Relaxed surfaces of InGa2As3 (Cc)

Miller indices refer to the conventional cell with roughly a = 7.1 Å, b = 12.3 Å, c = 7.1 Å, beta = 109.2°. A slab's termination, or an adsorbate's site, needn't be the most stable one. Unless it was free, the lattice is the bulk crystal's, which may come from another functional.

A (010) slab (12 As, 8 Ga and 4 In atoms), relaxed in r2SCAN+rVV10:
24
Lattice="7.0763 0 0 -2.3419 6.6897 0 0 0 24.6289" pbc="T T F"
As 5.933 0.673 6.954
As 1.372 4.203 7.016
In -0.924 3.166 7.662
Ga 1.458 6.516 7.681
Ga 6.98 0.063 9.1
As 2.22 0.939 9.133
Ga 2.277 3.425 9.17
As 4.584 4.3 9.402
As 5.909 0.964 11.138
In 3.462 0.058 11.298
As 1.111 4.118 11.251
Ga 5.827 3.4 11.35
In 7.001 0.058 13.33
Ga 2.289 3.4 13.279
As 4.649 4.118 13.377
As 2.371 0.964 13.491
As 1.046 4.3 15.226
Ga 3.442 0.063 15.529
As 5.758 0.939 15.496
Ga 5.815 3.425 15.459
Ga -2.08 6.516 16.947
In 2.614 3.166 16.967
As 4.91 4.203 17.613
As 2.394 0.673 17.675

A (33-1) slab (30 As, 20 Ga and 10 In atoms), relaxed in r2SCAN+rVV10 with the first 12 atoms held:
60
Lattice="7.098 0 0 -0.0367 20.0368 0 0 0 22.7471" pbc="T T F"
As 5.553 4.234 11.264
As 0.809 7.442 11.288
Ga 0.904 0.028 11.386
Ga 3.259 3.367 11.383
Ga 5.583 6.7 11.354
In 0.854 10.045 11.368
As 3.371 10.781 11.404
In 3.272 13.385 11.401
As 5.748 14.252 11.387
Ga 5.649 16.719 11.402
As 3.198 0.91 11.464
As 0.835 17.607 11.483
As 3.268 0.613 6.916
As 5.921 3.97 7.029
As 0.846 17.538 6.971
As 1.191 7.549 7.105
As 5.697 14.123 7.132
As 3.383 10.791 7.16
In 3.55 3.086 7.666
In 5.993 6.481 7.698
Ga 5.916 16.463 7.744
Ga 1.113 19.828 7.726
Ga 1.243 9.868 7.799
Ga 3.581 13.123 7.783
As 6.697 10.923 9.228
As 1.957 14.129 9.242
In 1.97 16.741 9.242
In 4.411 0.053 9.256
Ga 6.812 3.416 9.264
Ga 2.049 6.736 9.274
Ga 4.395 10.036 9.281
Ga 6.721 13.384 9.252
As 6.894 0.939 9.377
As 2.024 4.264 9.427
As 4.36 7.578 9.408
As 4.483 17.479 9.382
As 6.73 0.792 13.343
As 4.321 17.604 13.317
As 2.185 4.143 13.45
As 4.541 7.606 13.399
Ga 4.398 0.044 13.462
In 6.76 3.406 13.484
In 2.057 6.755 13.527
Ga 4.443 10.061 13.5
As 6.727 10.963 13.5
Ga 6.747 13.422 13.512
As 1.964 14.285 13.514
Ga 2.008 16.764 13.529
Ga 3.714 3.159 15.036
Ga 5.96 6.547 15.04
Ga 1.159 9.837 14.985
Ga 3.508 13.102 14.95
In 5.887 16.48 15.071
In 1.255 19.851 15.095
As 3.315 10.767 15.576
As 3.625 0.825 15.681
As 5.651 13.959 15.657
As 5.737 4.25 15.791
As 0.927 7.566 15.79
As 1.144 17.349 15.77

A (101) slab (30 As, 20 Ga and 10 In atoms), relaxed in r2SCAN+rVV10 with the first 12 atoms held:
60
Lattice="11.5522 0 0 0 12.2999 0 0 0 22.7405" pbc="T T F"
As 4.375 1.006 11.268
As 10.151 5.144 11.268
Ga 5.76 3.026 11.375
Ga 11.536 3.124 11.375
In 5.763 7.208 11.366
Ga 11.539 7.172 11.365
As 10.021 9.102 11.379
As 4.244 9.348 11.379
In 11.539 11.242 11.366
Ga 5.763 11.278 11.365
As 10.115 1.141 11.473
As 4.339 5.009 11.473
As 10.059 1.003 6.949
As 4.283 5.147 6.949
As 4.114 1.199 7.072
As 9.891 4.951 7.072
As 4.073 9.054 7.098
As 9.849 9.396 7.098
Ga 11.153 2.993 7.749
Ga 5.377 3.157 7.749
Ga 5.409 7.135 7.733
In 11.104 7.187 7.669
In 5.328 11.263 7.669
Ga 11.185 11.315 7.733
Ga 2.927 1.037 9.234
In 8.706 1.044 9.24
In 2.93 5.106 9.24
Ga 8.703 5.113 9.234
As 7.316 7.16 9.224
As 1.54 11.29 9.224
Ga 2.922 9.249 9.272
Ga 8.699 9.201 9.272
As 1.4 2.97 9.364
As 7.177 3.18 9.364
As 1.471 7.279 9.414
As 7.247 11.171 9.414
As 1.514 7.164 13.31
As 7.29 11.286 13.31
As 7.171 2.957 13.391
As 1.394 3.193 13.391
Ga 8.682 1.014 13.479
In 2.941 1.069 13.515
Ga 2.906 5.136 13.479
In 8.717 5.081 13.515
As 7.26 7.27 13.535
Ga 2.911 9.181 13.477
Ga 8.687 9.269 13.477
As 1.484 11.18 13.535
Ga 5.364 3.088 14.997
Ga 11.14 3.062 14.997
Ga 5.333 7.154 14.976
Ga 11.109 11.296 14.976
In 11.169 7.178 15.098
In 5.393 11.272 15.098
As 9.949 1.029 15.599
As 4.173 5.121 15.599
As 4.063 9.088 15.655
As 9.839 9.362 15.655
As 4.204 1.166 15.86
As 9.98 4.984 15.86

A (010) slab (18 As, 12 Ga and 6 In atoms), relaxed in r2SCAN+rVV10 with the first 12 atoms held:
36
Lattice="7.0763 0 0 -2.3419 6.6897 0 0 0 30.7788" pbc="T T F"
Ga 2.367 3.344 13.337
As 4.718 4.068 13.32
In 0.001 0 13.372
As 2.44 0.911 13.456
Ga -1.167 3.354 15.341
As 1.137 4.234 15.266
Ga 3.542 0.009 15.438
As 5.846 0.889 15.513
As 4.807 4.256 17.323
Ga 0 -0.001 17.442
In 2.368 3.344 17.406
As 2.35 0.723 17.459
As 6.02 0.612 6.957
As 1.461 4.143 7.029
In -0.841 3.108 7.649
Ga 1.543 6.459 7.68
Ga 7.061 0.009 9.109
As 2.303 0.882 9.126
Ga 2.356 3.367 9.19
As 4.666 4.242 9.385
As 5.999 0.899 11.155
Ga -1.158 3.337 11.315
As 1.202 4.053 11.281
In 1.211 6.681 11.278
As 5.911 0.709 19.497
In -1.157 3.336 19.501
Ga 1.21 6.682 19.464
As 1.29 4.244 19.623
As 2.299 0.897 21.394
Ga 7.065 0.022 21.589
Ga 2.352 3.354 21.67
As 4.67 4.227 21.653
Ga -0.825 3.114 23.099
In 1.526 6.453 23.13
As 6.17 0.798 23.75
As 1.31 3.957 23.822

A (101) slab (48 As, 32 Ga and 16 In atoms), relaxed in r2SCAN+rVV10 with the first 44 atoms held:
96
Lattice="11.5522 0 0 0 12.2999 0 0 0 28.8871" pbc="T T F"
Ga 5.76 3.026 11.375
Ga 11.536 3.124 11.375
In 5.763 7.208 11.366
Ga 11.539 7.172 11.365
As 10.021 9.102 11.379
As 4.244 9.348 11.379
In 11.539 11.242 11.366
Ga 5.763 11.278 11.365
As 10.115 1.141 11.473
As 4.339 5.009 11.473
As 1.483 7.155 13.317
As 7.259 11.294 13.317
Ga 8.647 1.022 13.414
In 2.871 1.058 13.415
As 7.129 2.952 13.428
As 1.353 3.198 13.428
Ga 2.871 5.128 13.414
In 8.648 5.092 13.415
Ga 2.868 9.176 13.424
Ga 8.644 9.274 13.424
As 7.224 7.291 13.522
As 1.448 11.159 13.522
As 10.144 1.006 15.366
As 4.368 5.144 15.366
Ga 11.529 3.026 15.473
Ga 5.753 3.124 15.473
Ga 5.756 7.172 15.463
In 11.532 7.208 15.464
As 4.237 9.102 15.476
As 10.014 9.348 15.476
In 5.756 11.242 15.464
Ga 11.532 11.278 15.463
As 4.332 1.141 15.57
As 10.108 5.009 15.57
As 7.252 7.155 17.414
As 1.476 11.294 17.414
Ga 2.864 1.022 17.512
In 8.641 1.058 17.513
As 1.346 2.952 17.525
As 7.122 3.198 17.525
In 2.864 5.092 17.513
Ga 8.64 5.128 17.512
Ga 8.637 9.176 17.522
Ga 2.861 9.274 17.522
As 10.058 1.004 6.953
As 4.282 5.146 6.953
As 4.119 1.2 7.052
As 9.895 4.95 7.052
As 4.067 9.059 7.101
As 9.843 9.391 7.101
Ga 5.404 7.138 7.73
In 11.106 7.184 7.667
In 5.33 11.266 7.667
Ga 11.18 11.311 7.73
Ga 11.152 2.996 7.751
Ga 5.375 3.154 7.751
Ga 2.923 1.035 9.208
In 8.704 1.042 9.241
In 2.928 5.108 9.241
Ga 8.699 5.115 9.208
As 7.31 7.159 9.217
As 1.534 11.291 9.217
Ga 8.693 9.196 9.275
Ga 2.916 9.253 9.275
As 1.401 2.97 9.368
As 7.177 3.18 9.368
As 1.47 7.281 9.416
As 7.246 11.169 9.416
As 4.361 1.008 11.239
As 10.137 5.142 11.239
As 1.424 7.292 17.64
As 7.2 11.158 17.64
As 4.385 1.013 19.459
As 10.161 5.137 19.459
As 10.047 9.11 19.533
As 4.271 9.34 19.533
Ga 5.781 3.03 19.619
Ga 0.005 3.12 19.619
Ga -0.001 7.163 19.643
Ga 5.775 11.287 19.643
As 10.133 1.119 19.684
As 4.357 5.031 19.684
In 5.82 7.216 19.662
In 0.044 11.234 19.662
Ga 8.208 1.003 21.125
Ga 2.432 5.147 21.125
Ga 2.462 9.21 21.141
Ga 8.238 9.24 21.141
In 2.486 1.028 21.242
In 8.262 5.122 21.242
As 6.934 2.936 21.796
As 1.158 3.214 21.796
As 1.276 7.179 21.758
As 7.052 11.271 21.758
As 7.079 7.319 22.008
As 1.303 11.131 22.008

A (33-1) slab (48 As, 32 Ga and 16 In atoms), relaxed in r2SCAN+rVV10 with the first 43 atoms held:
96
Lattice="7.098 0 0 -0.0367 20.0368 0 0 0 28.8882" pbc="T T F"
Ga 0.904 0.028 11.386
Ga 3.259 3.367 11.383
Ga 5.583 6.7 11.354
In 0.854 10.045 11.368
As 3.371 10.781 11.404
In 3.272 13.385 11.401
As 5.748 14.252 11.387
Ga 5.649 16.719 11.402
As 3.198 0.91 11.464
As 0.835 17.607 11.483
As 6.74 0.769 13.335
As 4.349 17.598 13.311
Ga 4.415 0.028 13.401
In 6.785 3.373 13.415
In 2.104 6.713 13.448
As 4.581 7.58 13.434
Ga 4.482 10.046 13.449
Ga 6.798 13.392 13.433
Ga 2.055 16.732 13.43
As 2.204 4.109 13.451
As 6.766 10.935 13.53
As 1.994 14.274 13.511
As 3.182 10.926 15.358
Ga 3.211 13.392 15.448
As 5.536 14.134 15.382
In 0.937 0.04 15.495
As 3.414 0.908 15.481
Ga 3.314 3.374 15.496
Ga 5.63 6.72 15.48
Ga 0.887 10.059 15.477
In 5.581 16.737 15.462
As 1 17.473 15.498
As 5.598 4.262 15.577
As 0.826 7.602 15.558
As 2.014 4.253 17.405
As 4.368 7.461 17.429
Ga 4.463 0.047 17.527
Ga 6.818 3.387 17.524
Ga 2.044 6.72 17.495
In 4.414 10.065 17.509
In 6.831 13.404 17.542
As 2.209 14.272 17.528
Ga 2.11 16.738 17.543
As 3.274 0.606 6.922
As 5.923 3.972 7.019
As 0.848 17.536 6.971
As 1.192 7.554 7.098
As 5.698 14.121 7.131
As 3.387 10.792 7.166
In 3.558 3.08 7.665
In 5.998 6.48 7.699
Ga 5.918 16.461 7.743
Ga 1.116 19.825 7.727
Ga 1.246 9.87 7.802
Ga 3.582 13.124 7.784
As 6.7 10.926 9.232
As 1.959 14.128 9.24
In 1.968 16.74 9.245
In 4.416 0.044 9.262
Ga 6.819 3.412 9.25
Ga 2.057 6.733 9.26
Ga 4.4 10.037 9.285
Ga 6.722 13.387 9.253
As 6.896 0.935 9.376
As 2.029 4.262 9.424
As 4.365 7.581 9.412
As 4.484 17.471 9.381
As 5.564 4.231 11.248
As 0.825 7.431 11.274
As 6.774 0.92 17.623
As 6.936 10.796 17.559
As 4.407 17.617 17.653
As 3.194 0.818 19.478
As 1.007 7.62 19.543
As 0.787 17.621 19.458
Ga 0.866 0.061 19.62
In 3.221 3.432 19.627
As 5.746 4.161 19.59
As 3.193 10.979 19.644
In 5.622 6.772 19.667
Ga 0.912 10.074 19.651
Ga 3.206 13.437 19.652
As 5.523 14.298 19.658
Ga 5.576 16.776 19.693
Ga 4.721 9.856 21.128
Ga 7.066 13.117 21.093
Ga 0.175 3.178 21.179
Ga 2.424 6.564 21.185
In 2.355 16.498 21.212
In 4.816 19.873 21.234
As 6.877 10.783 21.723
As 0.085 0.846 21.833
As 2.112 13.977 21.797
As 2.197 4.268 21.936
As 4.491 7.583 21.928
As 4.704 17.375 21.925
